Relaxed structures from a DFT study of interstitial Ni at the threading mixed (a+c) dislocation in GaN (P63mc)

They can include metastable forms and reference structures, such as a clean host or a free molecule. Learned potentials proposed many of the starting structures, and made any amorphous part.

The defect in the perfect supercell (Ga336N336Ni, charge +1, net moment 1 μB), relaxed in r2SCAN:
673
Lattice="17.5099 -19.2996 0 20.6935 19.2996 0 0 0 10.3674" pbc="T T T"
Ga 17.496 -17.515 0.007
Ga 22.328 -14.704 0.001
Ga 14.274 -11.933 0.007
Ga 20.76 -11.909 0.009
Ga 19.123 -9.153 0.001
Ga 15.892 -9.145 0.002
Ga 3.209 1.792 0.002
Ga 34.994 1.803 0
Ga 33.385 4.59 0
Ga 15.79 -14.779 0.086
Ga 19.234 -14.844 0.125
Ga 17.456 -11.764 0.125
N 11.136 -11.947 1.949
N 23.886 -11.945 1.948
N 9.548 -9.19 1.948
N 12.731 -9.188 1.95
N 22.292 -9.184 1.948
N 25.474 -9.188 1.947
N 7.958 -6.434 1.948
N 11.14 -6.432 1.948
N 20.698 -6.427 1.949
N 23.881 -6.429 1.947
N 27.063 -6.432 1.946
N 30.245 -6.434 1.946
N 6.368 -3.68 1.948
N 9.55 -3.676 1.948
N 12.733 -3.673 1.948
N 15.917 -3.673 1.948
N 19.102 -3.673 1.948
N 22.288 -3.672 1.947
N 25.471 -3.674 1.946
N 28.653 -3.677 1.946
N 31.835 -3.68 1.947
N 1.592 -0.924 1.95
N 7.96 -0.921 1.948
N 11.143 -0.918 1.948
N 14.326 -0.918 1.947
N 17.51 -0.917 1.947
N 20.694 -0.917 1.946
N 23.877 -0.917 1.946
N 27.06 -0.919 1.946
N 30.242 -0.921 1.947
N 33.425 -0.925 1.949
N 36.609 -0.926 1.949
N 9.553 1.838 1.948
N 12.736 1.839 1.947
N 15.919 1.839 1.946
N 19.102 1.839 1.946
N 22.285 1.839 1.946
N 25.467 1.839 1.946
N 28.649 1.838 1.947
N 31.831 1.835 1.95
N 7.966 4.596 1.949
N 11.147 4.596 1.947
N 14.329 4.596 1.946
N 17.511 4.596 1.946
N 20.693 4.596 1.946
N 23.875 4.596 1.946
N 27.056 4.596 1.947
N 30.237 4.595 1.949
N 9.557 7.354 1.947
N 12.738 7.353 1.946
N 15.92 7.352 1.946
N 19.102 7.352 1.946
N 22.284 7.352 1.946
N 25.466 7.353 1.946
N 28.648 7.353 1.948
N 11.146 10.11 1.946
N 14.328 10.109 1.946
N 17.511 10.108 1.946
N 20.693 10.108 1.946
N 23.876 10.109 1.946
N 27.059 10.109 1.947
N 15.918 12.864 1.946
N 19.102 12.864 1.946
N 22.285 12.865 1.947
N 25.468 12.865 1.947
N 17.509 15.619 1.947
N 20.693 15.62 1.948
N 23.877 15.62 1.948
N 17.508 -17.469 1.953
N 15.9 -14.715 1.993
N 19.121 -14.722 2.013
N 22.295 -14.707 1.952
N 14.319 -11.946 1.953
N 17.505 -11.922 2.012
N 20.705 -11.941 1.955
N 15.914 -9.181 1.954
N 19.105 -9.181 1.952
N 14.322 -6.428 1.95
N 17.51 -6.429 1.951
N 4.778 -0.926 1.95
N 3.189 1.83 1.954
N 6.371 1.836 1.952
N 35.013 1.83 1.952
N 33.418 4.593 1.952
Ga 14.29 -15.645 2.614
Ga 17.502 -15.644 2.607
Ga 20.737 -15.648 2.626
Ga 12.717 -12.869 2.592
Ga 15.897 -12.863 2.607
Ga 19.12 -12.856 2.597
Ga 22.305 -12.867 2.59
Ga 11.135 -10.107 2.589
Ga 14.319 -10.098 2.592
Ga 17.51 -10.059 2.625
Ga 20.703 -10.092 2.589
Ga 23.886 -10.104 2.587
Ga 27.067 -10.107 2.586
Ga 9.548 -7.351 2.587
Ga 28.655 -7.352 2.585
Ga 12.73 -7.346 2.589
Ga 15.914 -7.334 2.593
Ga 19.107 -7.334 2.591
Ga 22.292 -7.342 2.588
Ga 25.474 -7.348 2.586
Ga 4.776 -4.6 2.587
Ga 7.96 -4.597 2.587
Ga 11.142 -4.593 2.587
Ga 14.324 -4.586 2.588
Ga 17.51 -4.585 2.588
Ga 20.696 -4.585 2.587
Ga 23.88 -4.589 2.586
Ga 27.061 -4.594 2.585
Ga 30.243 -4.598 2.585
Ga 3.186 -1.847 2.589
Ga 6.373 -1.845 2.588
Ga 9.554 -1.839 2.587
Ga 12.736 -1.835 2.587
Ga 15.919 -1.833 2.586
Ga 19.102 -1.832 2.586
Ga 22.286 -1.833 2.586
Ga 25.468 -1.836 2.585
Ga 28.649 -1.84 2.586
Ga 31.83 -1.845 2.587
Ga 35.014 -1.848 2.588
Ga 1.598 0.906 2.592
Ga 4.788 0.906 2.593
Ga 7.967 0.915 2.588
Ga 11.147 0.919 2.586
Ga 14.329 0.921 2.586
Ga 17.511 0.922 2.585
Ga 20.693 0.922 2.585
Ga 23.875 0.921 2.585
Ga 27.056 0.918 2.586
Ga 30.235 0.914 2.587
Ga 33.415 0.907 2.59
Ga 36.601 0.904 2.592
Ga 6.385 3.672 2.592
Ga 9.561 3.675 2.587
Ga 12.74 3.677 2.586
Ga 15.921 3.677 2.585
Ga 19.102 3.677 2.584
Ga 22.283 3.677 2.585
Ga 25.464 3.676 2.585
Ga 28.643 3.674 2.587
Ga 31.819 3.671 2.591
Ga 7.971 6.434 2.588
Ga 11.15 6.434 2.586
Ga 14.33 6.433 2.585
Ga 17.511 6.433 2.584
Ga 20.692 6.433 2.584
Ga 23.874 6.433 2.585
Ga 27.054 6.433 2.586
Ga 30.233 6.433 2.588
Ga 12.738 9.19 2.585
Ga 15.92 9.189 2.585
Ga 19.102 9.189 2.585
Ga 22.284 9.189 2.585
Ga 25.466 9.19 2.585
Ga 28.647 9.191 2.587
Ga 14.327 11.945 2.585
Ga 17.51 11.944 2.585
Ga 20.693 11.944 2.585
Ga 23.876 11.945 2.586
Ga 27.059 11.946 2.586
Ga 15.916 14.699 2.586
Ga 19.1 14.699 2.586
Ga 22.285 14.699 2.587
Ga 20.692 17.453 2.589
N 17.507 -15.631 4.55
N 12.727 -12.869 4.542
N 15.91 -12.866 4.55
N 19.109 -12.863 4.546
N 22.298 -12.869 4.538
N 11.141 -10.109 4.541
N 14.325 -10.104 4.543
N 20.697 -10.097 4.538
N 23.881 -10.107 4.54
N 27.063 -10.109 4.539
N 9.55 -7.352 4.54
N 25.471 -7.35 4.539
N 28.653 -7.352 4.538
N 12.733 -7.35 4.541
N 15.916 -7.345 4.545
N 19.104 -7.345 4.544
N 22.288 -7.346 4.54
N 4.776 -4.597 4.54
N 7.96 -4.597 4.54
N 11.143 -4.594 4.54
N 14.326 -4.591 4.54
N 17.51 -4.591 4.541
N 20.695 -4.59 4.54
N 23.878 -4.592 4.539
N 27.06 -4.595 4.538
N 30.243 -4.597 4.538
N 3.185 -1.841 4.541
N 6.37 -1.841 4.541
N 9.553 -1.839 4.54
N 12.735 -1.836 4.539
N 15.919 -1.836 4.539
N 19.102 -1.835 4.539
N 22.285 -1.835 4.538
N 25.468 -1.837 4.538
N 28.65 -1.839 4.538
N 31.832 -1.842 4.539
N 35.017 -1.842 4.54
N 1.596 0.914 4.543
N 4.78 0.914 4.545
N 7.963 0.917 4.541
N 11.145 0.919 4.539
N 14.328 0.92 4.538
N 17.51 0.921 4.538
N 20.693 0.921 4.538
N 23.876 0.92 4.538
N 27.058 0.919 4.538
N 30.24 0.917 4.54
N 33.422 0.913 4.543
N 36.606 0.913 4.542
N 6.375 3.674 4.544
N 9.556 3.675 4.54
N 12.738 3.676 4.538
N 15.919 3.677 4.538
N 19.102 3.677 4.537
N 22.284 3.677 4.537
N 25.466 3.676 4.538
N 28.647 3.675 4.539
N 31.828 3.673 4.543
N 7.966 6.433 4.54
N 11.147 6.433 4.538
N 14.329 6.433 4.538
N 17.511 6.433 4.537
N 20.693 6.433 4.537
N 23.875 6.433 4.538
N 27.057 6.433 4.539
N 30.239 6.432 4.54
N 12.736 9.19 4.538
N 15.919 9.19 4.537
N 19.102 9.19 4.537
N 22.285 9.19 4.538
N 25.468 9.19 4.538
N 28.651 9.19 4.539
N 14.326 11.946 4.538
N 17.51 11.946 4.538
N 20.693 11.946 4.538
N 23.877 11.947 4.538
N 27.06 11.947 4.539
N 15.916 14.702 4.539
N 19.101 14.703 4.539
N 22.285 14.703 4.539
N 20.693 17.459 4.541
N 14.31 -15.633 4.553
N 20.71 -15.633 4.56
N 17.51 -10.09 4.559
Ga 17.508 -17.482 5.173
Ga 15.903 -14.713 5.168
Ga 19.111 -14.713 5.162
Ga 22.303 -14.704 5.189
Ga 11.13 -11.945 5.18
Ga 14.308 -11.939 5.173
Ga 17.507 -11.935 5.162
Ga 20.718 -11.933 5.157
Ga 23.892 -11.943 5.179
Ga 9.545 -9.189 5.179
Ga 12.726 -9.184 5.181
Ga 15.909 -9.176 5.189
Ga 19.111 -9.175 5.189
Ga 22.297 -9.18 5.179
Ga 25.477 -9.186 5.178
Ga 7.957 -6.434 5.178
Ga 11.139 -6.43 5.179
Ga 14.321 -6.424 5.18
Ga 17.51 -6.423 5.181
Ga 20.699 -6.423 5.179
Ga 23.883 -6.426 5.178
Ga 27.064 -6.431 5.177
Ga 30.245 -6.435 5.177
Ga 6.368 -3.681 5.179
Ga 9.551 -3.676 5.178
Ga 12.733 -3.672 5.178
Ga 15.918 -3.67 5.179
Ga 19.103 -3.669 5.178
Ga 22.288 -3.67 5.178
Ga 25.471 -3.673 5.177
Ga 28.652 -3.677 5.177
Ga 31.834 -3.681 5.178
Ga 1.593 -0.93 5.181
Ga 4.78 -0.928 5.18
Ga 7.963 -0.922 5.179
Ga 11.144 -0.918 5.178
Ga 14.327 -0.916 5.178
Ga 17.511 -0.915 5.177
Ga 20.694 -0.915 5.177
Ga 23.877 -0.916 5.177
Ga 27.059 -0.919 5.177
Ga 30.24 -0.923 5.178
Ga 33.422 -0.928 5.179
Ga 36.608 -0.931 5.18
Ga 3.191 1.822 5.189
Ga 6.375 1.834 5.181
Ga 9.557 1.837 5.179
Ga 12.738 1.839 5.178
Ga 15.92 1.84 5.177
Ga 19.102 1.84 5.176
Ga 22.284 1.84 5.176
Ga 25.466 1.839 5.177
Ga 28.646 1.837 5.178
Ga 31.827 1.833 5.18
Ga 35.01 1.824 5.186
Ga 7.971 4.595 5.18
Ga 11.15 4.596 5.178
Ga 14.33 4.596 5.177
Ga 17.511 4.596 5.176
Ga 20.693 4.596 5.176
Ga 23.874 4.596 5.177
Ga 27.054 4.595 5.178
Ga 30.233 4.594 5.179
Ga 33.41 4.593 5.186
Ga 9.56 7.354 5.178
Ga 12.74 7.353 5.177
Ga 15.92 7.352 5.176
Ga 19.102 7.352 5.176
Ga 22.283 7.352 5.176
Ga 25.464 7.352 5.177
Ga 28.645 7.353 5.178
Ga 11.147 10.11 5.177
Ga 14.329 10.108 5.176
Ga 17.511 10.107 5.176
Ga 20.693 10.107 5.177
Ga 23.875 10.108 5.177
Ga 27.057 10.109 5.178
Ga 15.918 12.863 5.177
Ga 19.101 12.862 5.177
Ga 22.285 12.862 5.177
Ga 25.468 12.863 5.178
Ga 17.507 15.616 5.178
Ga 20.693 15.616 5.178
Ga 23.878 15.617 5.179
N 17.508 -17.486 7.125
N 15.898 -14.716 7.118
N 19.115 -14.714 7.114
N 22.294 -14.703 7.142
N 11.134 -11.946 7.133
N 14.304 -11.937 7.125
N 17.508 -11.931 7.114
N 20.734 -11.924 7.106
N 23.891 -11.944 7.132
N 9.547 -9.19 7.132
N 12.729 -9.187 7.134
N 15.913 -9.183 7.142
N 19.107 -9.184 7.142
N 22.295 -9.18 7.132
N 25.475 -9.187 7.13
N 7.958 -6.434 7.131
N 11.14 -6.431 7.132
N 14.323 -6.428 7.133
N 17.51 -6.429 7.134
N 20.697 -6.427 7.132
N 23.882 -6.428 7.13
N 27.064 -6.432 7.13
N 30.245 -6.434 7.13
N 6.368 -3.679 7.131
N 9.55 -3.676 7.131
N 12.733 -3.674 7.131
N 15.918 -3.673 7.132
N 19.102 -3.673 7.131
N 22.287 -3.673 7.13
N 25.471 -3.674 7.13
N 28.653 -3.677 7.13
N 31.835 -3.68 7.13
N 1.593 -0.926 7.134
N 4.778 -0.925 7.133
N 7.96 -0.921 7.132
N 11.143 -0.918 7.131
N 14.326 -0.918 7.131
N 17.51 -0.917 7.13
N 20.694 -0.917 7.13
N 23.877 -0.917 7.13
N 27.06 -0.918 7.13
N 30.242 -0.921 7.131
N 33.424 -0.926 7.132
N 36.609 -0.928 7.133
N 3.187 1.83 7.142
N 6.371 1.836 7.135
N 9.553 1.838 7.132
N 12.736 1.839 7.13
N 15.919 1.839 7.13
N 19.102 1.839 7.13
N 22.285 1.839 7.129
N 25.467 1.839 7.13
N 28.649 1.838 7.131
N 31.831 1.835 7.133
N 35.013 1.829 7.138
N 7.965 4.595 7.133
N 11.147 4.596 7.13
N 14.329 4.596 7.13
N 17.511 4.596 7.129
N 20.693 4.596 7.129
N 23.875 4.596 7.129
N 27.056 4.596 7.13
N 30.237 4.595 7.132
N 33.417 4.594 7.138
N 9.558 7.354 7.13
N 12.739 7.353 7.13
N 15.92 7.352 7.129
N 19.102 7.352 7.129
N 22.284 7.352 7.129
N 25.466 7.353 7.13
N 28.647 7.353 7.131
N 11.146 10.11 7.13
N 14.328 10.109 7.129
N 17.511 10.108 7.129
N 20.693 10.108 7.13
N 23.876 10.109 7.13
N 27.058 10.109 7.131
N 15.918 12.864 7.13
N 19.102 12.864 7.13
N 22.285 12.864 7.13
N 25.468 12.865 7.131
N 17.509 15.618 7.131
N 20.693 15.619 7.131
N 23.877 15.62 7.132
Ga 17.501 -15.658 7.715
Ga 15.884 -12.857 7.714
Ga 19.155 -12.835 7.673
Ga 14.306 -15.635 7.765
Ga 20.706 -15.632 7.763
Ga 12.715 -12.868 7.771
Ga 22.31 -12.863 7.771
Ga 11.134 -10.107 7.771
Ga 14.317 -10.098 7.772
Ga 17.509 -10.094 7.763
Ga 20.709 -10.09 7.77
Ga 23.888 -10.103 7.769
Ga 27.068 -10.107 7.769
Ga 9.548 -7.351 7.77
Ga 28.655 -7.352 7.769
Ga 12.73 -7.345 7.771
Ga 15.915 -7.336 7.771
Ga 19.106 -7.336 7.772
Ga 22.293 -7.34 7.77
Ga 25.474 -7.348 7.769
Ga 4.776 -4.6 7.77
Ga 7.96 -4.597 7.77
Ga 11.142 -4.592 7.77
Ga 14.324 -4.587 7.77
Ga 17.511 -4.586 7.771
Ga 20.696 -4.586 7.77
Ga 23.88 -4.589 7.769
Ga 27.061 -4.594 7.769
Ga 30.243 -4.598 7.769
Ga 3.187 -1.847 7.771
Ga 6.372 -1.844 7.771
Ga 9.554 -1.839 7.77
Ga 12.736 -1.835 7.77
Ga 15.919 -1.833 7.77
Ga 19.102 -1.832 7.769
Ga 22.286 -1.833 7.769
Ga 25.468 -1.836 7.769
Ga 28.649 -1.84 7.769
Ga 31.83 -1.845 7.77
Ga 35.013 -1.849 7.77
Ga 1.597 0.905 7.772
Ga 4.787 0.908 7.772
Ga 7.967 0.915 7.771
Ga 11.147 0.919 7.77
Ga 14.329 0.921 7.769
Ga 17.511 0.922 7.769
Ga 20.693 0.922 7.769
Ga 23.875 0.921 7.769
Ga 27.056 0.918 7.769
Ga 30.235 0.914 7.77
Ga 33.415 0.907 7.771
Ga 36.601 0.902 7.771
Ga 6.383 3.672 7.772
Ga 9.56 3.675 7.77
Ga 12.74 3.676 7.769
Ga 15.921 3.677 7.768
Ga 19.102 3.677 7.768
Ga 22.283 3.677 7.768
Ga 25.463 3.676 7.769
Ga 28.642 3.674 7.77
Ga 31.819 3.67 7.771
Ga 7.974 6.434 7.77
Ga 11.151 6.433 7.769
Ga 14.33 6.433 7.768
Ga 17.511 6.433 7.768
Ga 20.692 6.433 7.768
Ga 23.873 6.433 7.768
Ga 27.054 6.433 7.769
Ga 30.232 6.432 7.77
Ga 12.738 9.19 7.769
Ga 15.92 9.189 7.768
Ga 19.102 9.189 7.768
Ga 22.284 9.189 7.768
Ga 25.466 9.19 7.769
Ga 28.647 9.191 7.77
Ga 14.327 11.945 7.769
Ga 17.51 11.944 7.769
Ga 20.693 11.944 7.769
Ga 23.876 11.945 7.769
Ga 27.059 11.946 7.77
Ga 15.915 14.699 7.769
Ga 19.1 14.698 7.769
Ga 22.285 14.699 7.77
Ga 20.692 17.452 7.77
Ni 17.63 -13.717 9.402
N 14.274 -15.654 9.723
N 17.477 -15.673 9.721
N 20.747 -15.662 9.725
N 12.714 -12.871 9.726
N 15.86 -12.87 9.721
N 22.31 -12.867 9.726
N 19.205 -12.806 9.686
N 11.138 -10.109 9.724
N 14.323 -10.106 9.729
N 20.706 -10.088 9.726
N 23.884 -10.105 9.723
N 27.065 -10.109 9.722
N 17.504 -10.044 9.725
N 9.55 -7.352 9.723
N 28.653 -7.353 9.722
N 12.733 -7.349 9.725
N 15.912 -7.329 9.725
N 19.106 -7.332 9.725
N 22.29 -7.34 9.723
N 25.471 -7.349 9.722
N 4.776 -4.598 9.723
N 7.961 -4.598 9.723
N 11.143 -4.594 9.723
N 14.324 -4.586 9.723
N 17.51 -4.587 9.724
N 20.696 -4.586 9.723
N 23.879 -4.59 9.722
N 27.06 -4.595 9.722
N 30.242 -4.598 9.722
N 3.186 -1.842 9.725
N 6.374 -1.845 9.723
N 9.554 -1.839 9.723
N 12.735 -1.835 9.723
N 15.919 -1.834 9.723
N 19.102 -1.833 9.722
N 22.285 -1.834 9.722
N 25.468 -1.836 9.722
N 28.649 -1.84 9.722
N 31.829 -1.845 9.723
N 35.013 -1.847 9.723
N 1.593 0.914 9.729
N 4.792 0.901 9.725
N 7.966 0.915 9.724
N 11.146 0.919 9.723
N 14.328 0.92 9.722
N 17.511 0.921 9.722
N 20.693 0.921 9.721
N 23.875 0.921 9.721
N 27.056 0.918 9.722
N 30.236 0.914 9.723
N 33.411 0.904 9.724
N 36.598 0.903 9.726
N 6.387 3.67 9.725
N 9.56 3.674 9.723
N 12.739 3.676 9.722
N 15.92 3.677 9.721
N 19.102 3.677 9.721
N 22.283 3.677 9.721
N 25.464 3.676 9.722
N 28.642 3.674 9.723
N 31.814 3.669 9.724
N 7.972 6.432 9.723
N 11.149 6.433 9.722
N 14.329 6.433 9.721
N 17.511 6.433 9.721
N 20.693 6.433 9.721
N 23.875 6.433 9.721
N 27.055 6.433 9.722
N 30.234 6.431 9.724
N 12.737 9.19 9.722
N 15.919 9.19 9.721
N 19.102 9.19 9.721
N 22.285 9.19 9.721
N 25.467 9.19 9.722
N 28.65 9.19 9.723
N 14.326 11.946 9.721
N 17.51 11.946 9.722
N 20.693 11.946 9.722
N 23.877 11.946 9.722
N 27.06 11.947 9.723
N 15.915 14.7 9.722
N 19.101 14.701 9.723
N 22.285 14.702 9.723
N 20.692 17.457 9.724
Ga 11.119 -11.944 10.364
Ga 23.905 -11.94 10.363
Ga 9.543 -9.188 10.363
Ga 12.72 -9.181 10.365
Ga 22.305 -9.17 10.363
Ga 25.48 -9.184 10.362
Ga 7.957 -6.435 10.362
Ga 11.137 -6.429 10.363
Ga 14.316 -6.415 10.365
Ga 17.51 -6.416 10.366
Ga 20.702 -6.416 10.363
Ga 23.886 -6.423 10.362
Ga 27.065 -6.431 10.361
Ga 30.245 -6.436 10.361
Ga 6.37 -3.683 10.362
Ga 9.551 -3.676 10.362
Ga 12.732 -3.669 10.362
Ga 15.917 -3.667 10.362
Ga 19.103 -3.667 10.362
Ga 22.289 -3.668 10.361
Ga 25.471 -3.672 10.361
Ga 28.652 -3.678 10.361
Ga 31.832 -3.683 10.361
Ga 1.593 -0.937 10.365
Ga 4.785 -0.937 10.365
Ga 7.964 -0.924 10.363
Ga 11.145 -0.918 10.362
Ga 14.327 -0.915 10.361
Ga 17.511 -0.914 10.361
Ga 20.694 -0.914 10.361
Ga 23.877 -0.916 10.361
Ga 27.058 -0.919 10.361
Ga 30.238 -0.924 10.362
Ga 33.417 -0.935 10.363
Ga 36.604 -0.942 10.364
Ga 6.381 1.83 10.366
Ga 9.559 1.837 10.362
Ga 12.739 1.839 10.361
Ga 15.92 1.84 10.361
Ga 19.102 1.841 10.36
Ga 22.284 1.84 10.36
Ga 25.465 1.839 10.361
Ga 28.644 1.836 10.362
Ga 31.821 1.829 10.364
Ga 7.978 4.595 10.364
Ga 11.152 4.596 10.361
Ga 14.331 4.596 10.36
Ga 17.511 4.596 10.36
Ga 20.692 4.596 10.36
Ga 23.873 4.596 10.36
Ga 27.051 4.595 10.361
Ga 30.225 4.593 10.363
Ga 9.564 7.355 10.362
Ga 12.741 7.353 10.361
Ga 15.921 7.352 10.36
Ga 19.102 7.352 10.36
Ga 22.283 7.352 10.36
Ga 25.463 7.352 10.361
Ga 28.641 7.353 10.362
Ga 11.148 10.11 10.361
Ga 14.329 10.108 10.36
Ga 17.511 10.107 10.36
Ga 20.693 10.107 10.36
Ga 23.875 10.108 10.361
Ga 27.056 10.109 10.361
Ga 15.918 12.861 10.361
Ga 19.101 12.861 10.361
Ga 22.284 12.862 10.361
Ga 25.468 12.863 10.361
Ga 17.506 15.613 10.362
Ga 20.692 15.614 10.362
Ga 23.878 15.615 10.363
